Relaxed structures: SnSb2Te4 on HfS2

In the stack, the two sheets are strained by up to about 3% to share a cell.

The stack (Hf4S8Sb6Sn3Te12), relaxed in r2SCAN+rVV10:
33
Lattice="7.3718 0 0 -3.6859 6.3842 0 0 0 31.4472" pbc="T T F"
S 0 2.124 7.03
S 3.686 2.128 7.018
S -1.847 5.322 7.029
S 1.848 5.322 7.029
Hf 0.001 0.001 8.443
Hf 3.686 0.003 8.434
Hf 1.846 3.192 8.435
Hf 5.526 3.19 8.435
S -0.003 4.255 9.831
S 1.849 1.068 9.858
S 5.526 1.064 9.86
S 3.685 4.254 9.86
Te 0.303 0.169 13.308
Te 3.993 2.294 13.306
Te 0.32 4.432 13.341
Sb 5.229 0.178 15.003
Sb 1.544 2.292 15.004
Sb -2.156 4.426 15.003
Te 2.766 0.166 17.008
Te -0.918 2.301 17.01
Te 2.768 4.426 17.006
Sn 0.309 0.171 18.916
Sn 3.994 2.297 18.914
Sn 0.309 4.425 18.916
Te 5.225 0.169 20.829
Te 1.539 2.298 20.829
Te -2.147 4.426 20.828
Sb 2.767 0.17 22.828
Sb -0.919 2.298 22.829
Sb 2.766 4.427 22.829
Te 0.309 0.17 24.513
Te 3.996 2.298 24.512
Te 0.31 4.427 24.513
